Relaxed structures: amorphous P0.7La0.3O2.2 on GaN

The learned potential PET-MAD made the insulator by melting and quenching. DFT then relaxed each cell, the stacks only partly.

A periodic stack with two interfaces, and hydrogen caps where the channel is cut (Ga120H18La10N120O84P24), relaxed in r2SCAN:
376
Lattice="9.5674 5.5237 0 -9.5674 5.5237 0 0 0 48.2169" pbc="T T T"
Ga -1.555 2.774 -0.002
Ga -6.326 5.544 0.027
Ga -3.079 5.537 0.028
Ga 1.607 2.734 0.073
Ga 6.34 5.501 0.093
Ga -1.579 8.322 0.053
Ga 4.767 2.802 0.266
N -3.188 1.857 0.538
N 0.013 1.808 0.623
N -7.937 4.627 0.61
N -4.717 4.62 0.56
N -3.182 7.391 0.636
N 3.178 7.398 0.559
N 1.572 4.532 0.688
N -1.52 4.591 0.672
N 7.959 4.638 0.687
N 4.704 4.654 0.683
N -6.369 7.355 0.729
N -0.03 7.39 0.704
Ga -3.194 1.852 2.546
Ga 3.19 7.367 2.532
Ga 0 1.835 2.587
Ga -7.969 4.602 2.57
Ga -4.772 4.598 2.551
Ga -1.571 4.602 2.596
Ga 1.598 4.601 2.599
Ga 4.763 4.626 2.608
Ga 7.974 4.609 2.613
Ga -3.177 7.364 2.615
Ga 0.003 7.364 2.608
Ga 3.18 1.836 2.651
N 0 0 3.237
N -4.784 2.762 3.237
N -1.595 2.762 3.237
N 1.595 2.762 3.237
N 4.784 2.762 3.237
N -6.378 5.524 3.237
N -3.189 5.524 3.237
N 0 5.524 3.237
N 3.189 5.524 3.237
N 6.378 5.524 3.237
N -1.595 8.286 3.237
N 1.595 8.286 3.237
Ga 0 0 5.194
Ga -4.784 2.762 5.194
Ga -1.595 2.762 5.194
Ga 1.595 2.762 5.194
Ga 4.784 2.762 5.194
Ga -6.378 5.524 5.194
Ga -3.189 5.524 5.194
Ga 0 5.524 5.194
Ga 3.189 5.524 5.194
Ga 6.378 5.524 5.194
Ga -1.595 8.286 5.194
Ga 1.595 8.286 5.194
N -3.189 1.841 5.835
N 0 1.841 5.835
N 3.189 1.841 5.835
N -7.973 4.603 5.835
N -4.784 4.603 5.835
N -1.595 4.603 5.835
N 1.595 4.603 5.835
N 4.784 4.603 5.835
N 7.973 4.603 5.835
N -3.189 7.365 5.835
N 0 7.365 5.835
N 3.189 7.365 5.835
Ga -3.189 1.841 7.792
Ga 0 1.841 7.792
Ga 3.189 1.841 7.792
Ga -7.973 4.603 7.792
Ga -4.784 4.603 7.792
Ga -1.595 4.603 7.792
Ga 1.595 4.603 7.792
Ga 4.784 4.603 7.792
Ga 7.973 4.603 7.792
Ga -3.189 7.365 7.792
Ga 0 7.365 7.792
Ga 3.189 7.365 7.792
N 0 0 8.432
N -4.784 2.762 8.432
N -1.595 2.762 8.432
N 1.595 2.762 8.432
N 4.784 2.762 8.432
N -6.378 5.524 8.432
N -3.189 5.524 8.432
N 0 5.524 8.432
N 3.189 5.524 8.432
N 6.378 5.524 8.432
N -1.595 8.286 8.432
N 1.595 8.286 8.432
Ga 0 0 10.389
Ga -4.784 2.762 10.389
Ga -1.595 2.762 10.389
Ga 1.595 2.762 10.389
Ga 4.784 2.762 10.389
Ga -6.378 5.524 10.389
Ga -3.189 5.524 10.389
Ga 0 5.524 10.389
Ga 3.189 5.524 10.389
Ga 6.378 5.524 10.389
Ga -1.595 8.286 10.389
Ga 1.595 8.286 10.389
N -3.189 1.841 11.029
N 0 1.841 11.029
N 3.189 1.841 11.029
N -7.973 4.603 11.029
N -4.784 4.603 11.029
N -1.595 4.603 11.029
N 1.595 4.603 11.029
N 4.784 4.603 11.029
N 7.973 4.603 11.029
N -3.189 7.365 11.029
N 0 7.365 11.029
N 3.189 7.365 11.029
H -3.189 1.841 12.049
H 0 1.841 12.049
H 3.189 1.841 12.049
H -7.973 4.603 12.049
H -1.595 4.603 12.049
H 4.784 4.603 12.049
H -3.189 7.365 12.049
H 0 7.365 12.049
H 3.189 7.365 12.049
H -3.189 1.841 16.009
H 0 1.841 16.009
H 3.189 1.841 16.009
H -7.973 4.603 16.009
H -1.595 4.603 16.009
H 4.784 4.603 16.009
H -3.189 7.365 16.009
H 0 7.365 16.009
H 3.189 7.365 16.009
N -3.189 1.841 17.029
N 0 1.841 17.029
N 3.189 1.841 17.029
N -7.973 4.603 17.029
N -4.784 4.603 17.029
N -1.595 4.603 17.029
N 1.595 4.603 17.029
N 4.784 4.603 17.029
N 7.973 4.603 17.029
N -3.189 7.365 17.029
N 0 7.365 17.029
N 3.189 7.365 17.029
Ga 0 0 17.669
Ga -4.784 2.762 17.669
Ga -1.595 2.762 17.669
Ga 1.595 2.762 17.669
Ga 4.784 2.762 17.669
Ga -6.378 5.524 17.669
Ga -3.189 5.524 17.669
Ga 0 5.524 17.669
Ga 3.189 5.524 17.669
Ga 6.378 5.524 17.669
Ga -1.595 8.286 17.669
Ga 1.595 8.286 17.669
N 0 0 19.626
N -4.784 2.762 19.626
N -1.595 2.762 19.626
N 1.595 2.762 19.626
N 4.784 2.762 19.626
N -6.378 5.524 19.626
N -3.189 5.524 19.626
N 0 5.524 19.626
N 3.189 5.524 19.626
N 6.378 5.524 19.626
N -1.595 8.286 19.626
N 1.595 8.286 19.626
Ga -3.189 1.841 20.266
Ga 0 1.841 20.266
Ga 3.189 1.841 20.266
Ga -7.973 4.603 20.266
Ga -4.784 4.603 20.266
Ga -1.595 4.603 20.266
Ga 1.595 4.603 20.266
Ga 4.784 4.603 20.266
Ga 7.973 4.603 20.266
Ga -3.189 7.365 20.266
Ga 0 7.365 20.266
Ga 3.189 7.365 20.266
N -3.189 1.841 22.223
N 0 1.841 22.223
N 3.189 1.841 22.223
N -7.973 4.603 22.223
N -4.784 4.603 22.223
N -1.595 4.603 22.223
N 1.595 4.603 22.223
N 4.784 4.603 22.223
N 7.973 4.603 22.223
N -3.189 7.365 22.223
N 0 7.365 22.223
N 3.189 7.365 22.223
Ga 0 0 22.863
Ga -4.784 2.762 22.863
Ga -1.595 2.762 22.863
Ga 1.595 2.762 22.863
Ga 4.784 2.762 22.863
Ga -6.378 5.524 22.863
Ga -3.189 5.524 22.863
Ga 0 5.524 22.863
Ga 3.189 5.524 22.863
Ga 6.378 5.524 22.863
Ga -1.595 8.286 22.863
Ga 1.595 8.286 22.863
N 0 0 24.82
N -4.784 2.762 24.82
N -1.595 2.762 24.82
N 1.595 2.762 24.82
N 4.784 2.762 24.82
N -6.378 5.524 24.82
N -3.189 5.524 24.82
N 0 5.524 24.82
N 3.189 5.524 24.82
N 6.378 5.524 24.82
N -1.595 8.286 24.82
N 1.595 8.286 24.82
Ga 0.006 1.845 25.41
Ga 7.965 4.605 25.418
Ga 3.191 7.362 25.419
Ga 6.369 7.362 25.45
Ga 3.178 1.838 25.524
Ga -7.947 4.607 25.479
Ga -4.777 4.612 25.509
Ga -1.606 4.603 25.473
Ga 1.592 4.588 25.499
Ga 4.777 4.598 25.457
Ga -3.196 7.359 25.466
Ga -0.005 7.37 25.465
N -0.005 1.814 27.304
N 7.944 4.608 27.333
N 3.176 7.344 27.325
N -7.907 4.604 27.449
N -1.613 4.575 27.433
N 4.749 4.588 27.399
N 6.336 7.348 27.402
N -3.211 7.353 27.41
N -0.031 7.381 27.441
N 3.151 1.842 27.517
N -4.739 4.607 27.479
N 1.569 4.556 27.504
Ga 0.002 11.01 27.876
Ga -1.6 2.706 27.955
Ga -0.027 5.515 28.049
Ga 3.175 5.519 28.014
Ga 6.358 5.519 28.009
Ga -1.64 8.319 28.004
Ga 1.606 8.276 27.974
Ga 4.755 8.277 28.003
Ga 4.761 2.749 28.058
Ga 1.504 2.682 28.16
Ga -3.157 5.547 28.151
Ga -6.314 5.526 28.293
O -1.518 2.173 29.705
O 9.456 5.527 29.709
O 6.179 5.211 29.831
O 1.894 8.087 29.811
O 4.436 8.06 29.842
O -1.926 8.714 29.82
O -0.199 5.58 29.86
O 3.142 5.88 29.863
O -4.473 8.43 29.912
O 0.98 2.265 29.954
O -5.81 5.662 30.009
O -2.722 5.929 29.984
P -0.302 1.45 30.332
P 3.155 7.347 30.299
P 6.285 3.777 30.391
P -1.387 5.733 30.837
O -0.613 1.088 31.745
O -1.61 4.479 31.659
O -1.091 6.89 31.8
O 6.438 3.755 31.884
La -4.773 6.006 31.936
O 3.121 7.356 31.862
La -0.715 9.61 32.122
O 1.518 9.247 32.351
O -5.618 3.973 32.937
P 2.768 8.59 32.861
O 1.317 3.662 33.002
O 3.227 1.924 33.079
O 0.929 1.176 33.611
P 1.928 2.442 33.595
La -0.717 4.941 33.787
O -3.14 5.83 33.894
O 8.318 5.479 34.102
O 2.493 7.759 34.142
O -1.166 2.573 34.163
P -0.51 1.256 34.335
O 0.176 8.534 34.894
O 1.931 2.731 35.187
P -2.987 6.163 35.426
P 1.423 7.823 35.422
O -2.716 7.679 35.532
O 1.147 6.333 35.697
O -0.009 1.124 35.844
O -1.676 5.407 35.83
O -4.173 5.691 36.239
P 1.4 1.735 36.351
O -7.257 6.109 36.436
La -1.748 9.558 36.372
O 2.176 8.534 36.498
O 7.13 6.337 37.313
O 1.017 2.678 37.435
O 5.737 3.903 37.431
O 5.09 7.93 37.424
La -5.794 4.61 37.615
O 3.408 4.864 37.632
La 1.187 5.007 37.813
P 6.07 7.039 38.097
P 4.721 4.538 38.309
O -0.854 8.457 38.255
O -6.151 7.02 38.748
O 5.277 5.884 38.95
O -7.822 4.548 38.992
O 0.978 6.938 39.165
O -2.806 2.314 39.315
P -0.192 7.839 39.445
O 4.449 3.629 39.563
O -4.498 4.212 39.642
P 3.217 2.559 39.76
O 1.947 3.418 39.819
O -2.03 4.54 39.99
P -3.304 3.541 40.228
O -1.289 6.943 40.181
P 1.168 10.229 40.351
O 0.118 8.965 40.526
O 0.52 0.465 40.751
P -1.443 5.589 41.062
O 3.374 2.02 41.209
O -7.28 4.284 41.397
O -0.146 5.049 41.538
O -3.342 3.098 41.649
O -2.546 5.972 42.001
O 4.682 4.339 42.062
La 1.131 2.509 42.212
La -4.338 7.36 42.693
P -6.945 4.765 42.902
O -5.459 5.19 42.887
P 3.901 4.971 43.154
O 2.461 4.524 43.342
O -7.887 5.876 43.251
O 3.948 6.464 43.438
O 2.608 8.983 43.703
La -4.481 3.039 43.982
O -0.201 2.985 44.079
O 3.391 2.081 44.366
O 4.893 4.313 44.404
O -0.074 9.069 44.363
O -2.432 1.858 44.578
O -0.746 6.199 44.564
O -3.3 6.563 44.645
La 1.47 6.896 44.637
O -2.32 4.277 44.702
P -1.422 2.895 44.949
P -2.081 5.824 45.122
P 3.23 1.948 45.829
P -0.103 9.341 45.822
P 4.825 4.485 45.921
O -4.879 2.891 46.2
O 3.641 5.343 46.286
O 1.995 2.597 46.43
O -1.051 2.957 46.436
O -6.01 6.116 46.434
O 1.256 8.716 46.385
O -0.129 10.801 46.353
O 4.523 2.957 46.46
O 6.145 4.905 46.492
O -1.273 8.552 46.475
O -2.065 5.811 46.667
O 1.247 6.07 46.802
Ga -4.798 2.775 47.982
Ga 0.05 5.578 48.14
Ga 2.942 5.6 48.064
Ga 1.544 8.259 48.178
Ga -0.004 11.033 48.208

A periodic stack with two interfaces, and hydrogen caps where the channel is cut (Ga120H18La10N120O84P24), relaxed in r2SCAN:
376
Lattice="9.5674 5.5237 0 -9.5674 5.5237 0 0 0 46.7436" pbc="T T T"
Ga -1.617 2.706 0.025
Ga -6.452 5.548 0.036
Ga -4.765 8.273 0.036
Ga 3.191 5.524 0.105
Ga 1.609 8.302 0.055
Ga 1.531 2.797 0.18
Ga -0.032 10.979 0.164
N -1.595 4.594 0.541
N 3.158 1.875 0.622
N 4.782 4.595 0.619
N -4.804 4.651 0.554
N -0.015 7.373 0.568
N 3.225 7.393 0.596
N 6.326 7.38 0.582
N -0.033 1.787 0.709
N 7.92 4.589 0.683
N 1.567 4.665 0.703
N -3.185 7.362 0.71
N 1.593 10.114 0.761
Ga 6.363 7.361 2.55
Ga -0.012 1.83 2.64
Ga 3.193 1.844 2.603
Ga -4.782 4.606 2.551
Ga -1.594 4.606 2.554
Ga 1.587 4.623 2.632
Ga 4.795 4.602 2.579
Ga 7.954 4.597 2.604
Ga -3.185 7.364 2.615
Ga -0.007 7.368 2.564
Ga 3.203 7.378 2.576
Ga -7.972 4.602 2.655
N 0 0 3.237
N -4.784 2.762 3.237
N -1.595 2.762 3.237
N 1.595 2.762 3.237
N 4.784 2.762 3.237
N -6.378 5.524 3.237
N -3.189 5.524 3.237
N 0 5.524 3.237
N 3.189 5.524 3.237
N 6.378 5.524 3.237
N -1.595 8.286 3.237
N 1.595 8.286 3.237
Ga 0 0 5.194
Ga -4.784 2.762 5.194
Ga -1.595 2.762 5.194
Ga 1.595 2.762 5.194
Ga 4.784 2.762 5.194
Ga -6.378 5.524 5.194
Ga -3.189 5.524 5.194
Ga 0 5.524 5.194
Ga 3.189 5.524 5.194
Ga 6.378 5.524 5.194
Ga -1.595 8.286 5.194
Ga 1.595 8.286 5.194
N -3.189 1.841 5.835
N 0 1.841 5.835
N 3.189 1.841 5.835
N -7.973 4.603 5.835
N -4.784 4.603 5.835
N -1.595 4.603 5.835
N 1.595 4.603 5.835
N 4.784 4.603 5.835
N 7.973 4.603 5.835
N -3.189 7.365 5.835
N 0 7.365 5.835
N 3.189 7.365 5.835
Ga -3.189 1.841 7.792
Ga 0 1.841 7.792
Ga 3.189 1.841 7.792
Ga -7.973 4.603 7.792
Ga -4.784 4.603 7.792
Ga -1.595 4.603 7.792
Ga 1.595 4.603 7.792
Ga 4.784 4.603 7.792
Ga 7.973 4.603 7.792
Ga -3.189 7.365 7.792
Ga 0 7.365 7.792
Ga 3.189 7.365 7.792
N 0 0 8.432
N -4.784 2.762 8.432
N -1.595 2.762 8.432
N 1.595 2.762 8.432
N 4.784 2.762 8.432
N -6.378 5.524 8.432
N -3.189 5.524 8.432
N 0 5.524 8.432
N 3.189 5.524 8.432
N 6.378 5.524 8.432
N -1.595 8.286 8.432
N 1.595 8.286 8.432
Ga 0 0 10.389
Ga -4.784 2.762 10.389
Ga -1.595 2.762 10.389
Ga 1.595 2.762 10.389
Ga 4.784 2.762 10.389
Ga -6.378 5.524 10.389
Ga -3.189 5.524 10.389
Ga 0 5.524 10.389
Ga 3.189 5.524 10.389
Ga 6.378 5.524 10.389
Ga -1.595 8.286 10.389
Ga 1.595 8.286 10.389
N -3.189 1.841 11.029
N 0 1.841 11.029
N 3.189 1.841 11.029
N -7.973 4.603 11.029
N -4.784 4.603 11.029
N -1.595 4.603 11.029
N 1.595 4.603 11.029
N 4.784 4.603 11.029
N 7.973 4.603 11.029
N -3.189 7.365 11.029
N 0 7.365 11.029
N 3.189 7.365 11.029
H -3.189 1.841 12.049
H 0 1.841 12.049
H 3.189 1.841 12.049
H -7.973 4.603 12.049
H -1.595 4.603 12.049
H 4.784 4.603 12.049
H -3.189 7.365 12.049
H 0 7.365 12.049
H 3.189 7.365 12.049
H -3.189 1.841 16.009
H 0 1.841 16.009
H 3.189 1.841 16.009
H -7.973 4.603 16.009
H -1.595 4.603 16.009
H 4.784 4.603 16.009
H -3.189 7.365 16.009
H 0 7.365 16.009
H 3.189 7.365 16.009
N -3.189 1.841 17.029
N 0 1.841 17.029
N 3.189 1.841 17.029
N -7.973 4.603 17.029
N -4.784 4.603 17.029
N -1.595 4.603 17.029
N 1.595 4.603 17.029
N 4.784 4.603 17.029
N 7.973 4.603 17.029
N -3.189 7.365 17.029
N 0 7.365 17.029
N 3.189 7.365 17.029
Ga 0 0 17.669
Ga -4.784 2.762 17.669
Ga -1.595 2.762 17.669
Ga 1.595 2.762 17.669
Ga 4.784 2.762 17.669
Ga -6.378 5.524 17.669
Ga -3.189 5.524 17.669
Ga 0 5.524 17.669
Ga 3.189 5.524 17.669
Ga 6.378 5.524 17.669
Ga -1.595 8.286 17.669
Ga 1.595 8.286 17.669
N 0 0 19.626
N -4.784 2.762 19.626
N -1.595 2.762 19.626
N 1.595 2.762 19.626
N 4.784 2.762 19.626
N -6.378 5.524 19.626
N -3.189 5.524 19.626
N 0 5.524 19.626
N 3.189 5.524 19.626
N 6.378 5.524 19.626
N -1.595 8.286 19.626
N 1.595 8.286 19.626
Ga -3.189 1.841 20.266
Ga 0 1.841 20.266
Ga 3.189 1.841 20.266
Ga -7.973 4.603 20.266
Ga -4.784 4.603 20.266
Ga -1.595 4.603 20.266
Ga 1.595 4.603 20.266
Ga 4.784 4.603 20.266
Ga 7.973 4.603 20.266
Ga -3.189 7.365 20.266
Ga 0 7.365 20.266
Ga 3.189 7.365 20.266
N -3.189 1.841 22.223
N 0 1.841 22.223
N 3.189 1.841 22.223
N -7.973 4.603 22.223
N -4.784 4.603 22.223
N -1.595 4.603 22.223
N 1.595 4.603 22.223
N 4.784 4.603 22.223
N 7.973 4.603 22.223
N -3.189 7.365 22.223
N 0 7.365 22.223
N 3.189 7.365 22.223
Ga 0 0 22.863
Ga -4.784 2.762 22.863
Ga -1.595 2.762 22.863
Ga 1.595 2.762 22.863
Ga 4.784 2.762 22.863
Ga -6.378 5.524 22.863
Ga -3.189 5.524 22.863
Ga 0 5.524 22.863
Ga 3.189 5.524 22.863
Ga 6.378 5.524 22.863
Ga -1.595 8.286 22.863
Ga 1.595 8.286 22.863
N 0 0 24.82
N -4.784 2.762 24.82
N -1.595 2.762 24.82
N 1.595 2.762 24.82
N 4.784 2.762 24.82
N -6.378 5.524 24.82
N -3.189 5.524 24.82
N 0 5.524 24.82
N 3.189 5.524 24.82
N 6.378 5.524 24.82
N -1.595 8.286 24.82
N 1.595 8.286 24.82
Ga -0.008 1.843 25.441
Ga 0.003 7.367 25.433
Ga -1.596 10.117 25.449
Ga 3.195 1.849 25.457
Ga -3.204 1.858 25.486
Ga -4.78 4.596 25.503
Ga -1.589 4.598 25.468
Ga 1.602 4.606 25.49
Ga 4.783 4.602 25.467
Ga -3.182 7.357 25.474
Ga 3.199 7.364 25.51
Ga 1.592 10.125 25.473
N 0.019 7.367 27.344
N -0.019 1.825 27.361
N -3.24 1.88 27.433
N 3.21 1.878 27.416
N -1.551 4.573 27.404
N 4.814 4.588 27.407
N -3.159 7.339 27.418
N -1.595 10.09 27.389
N -7.979 4.613 27.458
N -4.797 4.617 27.462
N 1.612 4.586 27.464
N 3.193 7.358 27.461
Ga 1.566 2.735 28
Ga -1.61 2.75 28.042
Ga 0.012 5.534 28.002
Ga 6.388 5.536 27.958
Ga 9.536 5.523 28.015
Ga -6.373 5.561 28.013
Ga -4.733 8.288 28.027
Ga -1.57 8.252 28.033
Ga 1.602 8.269 28.023
Ga -3.157 5.493 28.116
Ga 3.221 5.508 28.172
Ga -4.827 2.801 28.264
O 1.312 2.264 29.805
O -2.85 5.243 29.839
O 6.708 5.704 29.804
O 0.135 5.915 29.832
O -1.569 2.34 29.877
O 3.554 5.366 29.911
O 9.194 5.602 29.854
O -6.595 5.847 29.876
O -1.221 8.04 29.88
O -4.38 8.154 29.866
O 1.316 8.201 29.906
O 4.509 8.411 30.072
P 8.001 6.403 30.405
P 0.09 7.377 30.394
P 2.125 1.359 30.714
O 3.161 2.425 31.329
La 4.842 6.367 31.345
P -4.85 7.782 31.259
O -4.476 6.427 31.746
La -2.124 5.486 31.818
O -8.029 6.116 31.837
La -6.259 4.14 31.903
O 7.823 6.402 31.898
O 0.031 7.215 31.893
O 5.234 3.414 32.187
O 3.2 7.448 32.46
O -3.838 3.896 33.031
O -0.148 4.615 33.258
O 5.711 5.295 33.591
P 4.88 4.043 33.68
La 1.658 6.488 33.694
O -2.482 6.879 33.671
O 1.559 9.102 33.7
O 3.415 4.268 33.763
O -5.973 5.613 34.078
O -1.657 9.142 34.322
P -3.41 3.567 34.449
La 8.007 5.959 34.39
P -0.511 4.064 34.639
P -2.5 7.958 34.717
O -4.089 8.524 34.702
O -3.243 2.14 34.773
O -0.364 2.594 34.822
O -2.118 4.407 34.801
P 1.224 9.396 35.147
P -5.756 5.047 35.41
O -4.442 4.185 35.512
O 3.3 6.777 35.493
O 0.439 10.619 35.462
O 0.134 4.986 35.688
O 0.758 8.074 35.772
O -6.886 4.097 35.914
O -2.222 7.43 36.121
O 6.678 5.382 36.446
O -5.58 6.109 36.563
O 4.132 4.77 36.807
P 3.468 6.252 36.868
La -0.24 6.69 37.341
P 5.575 5.265 37.416
O 4.829 6.743 37.652
O 2.31 6.443 37.81
P -5.629 5.803 38.149
O -5.326 4.36 38.369
O -7.218 6.049 38.412
O 5.843 4.527 38.678
O -4.842 6.858 38.841
O -0.993 8.483 38.862
O 0.406 10.491 39.54
O -0.238 5.548 39.635
P -7.833 5.765 39.855
La 3.602 8.11 39.999
P -0.079 8.992 39.987
O 1.172 8.173 40.11
La -3.262 8.251 40.163
O -3.597 2.754 40.356
O 3.852 5.804 40.465
O -2.575 6.011 40.52
O 1.434 1.502 40.596
O -6.811 4.949 40.623
P -1.257 5.354 40.688
O -1.426 3.829 40.986
O 4.061 3.358 41.181
O -0.973 9.144 41.211
P 4.49 4.812 41.377
P -2.623 2.858 41.471
O 6.012 4.823 41.48
O -1.928 1.636 41.955
O -0.67 5.981 42.157
O 4.018 8.221 42.417
La -6.674 6.741 42.526
O -3.221 3.629 42.728
O -3.293 7.578 42.847
O 4.071 5.317 42.871
O 1.603 5.464 42.934
O 1.325 10.179 42.987
La 7.851 5.136 43.141
O -5.174 5.073 43.2
P -4.756 3.625 43.289
O -0.336 3.88 43.26
P 0.096 5.368 43.342
O 0.479 1.553 43.472
O 2.755 3.35 43.684
P 2.886 4.82 43.705
P -0.093 2.662 44.262
P -3.22 7.419 44.328
P 1.422 10.071 44.466
O -0.113 5.939 44.711
O -4.613 3.134 44.754
O 6.52 5.445 44.84
O -1.439 2.369 44.922
O -3.011 5.968 44.873
O -2.012 8.27 44.888
O 2.95 5.546 45.019
O -7.123 5.616 45.019
O -4.553 7.935 44.974
O 1.803 8.669 44.983
O 0.027 10.431 45.109
O 0.816 3.324 45.3
Ga -4.781 2.816 46.581
Ga 6.37 5.52 46.6
Ga -0.001 5.535 46.66
Ga -3.191 5.574 46.685
Ga -1.64 8.311 46.727
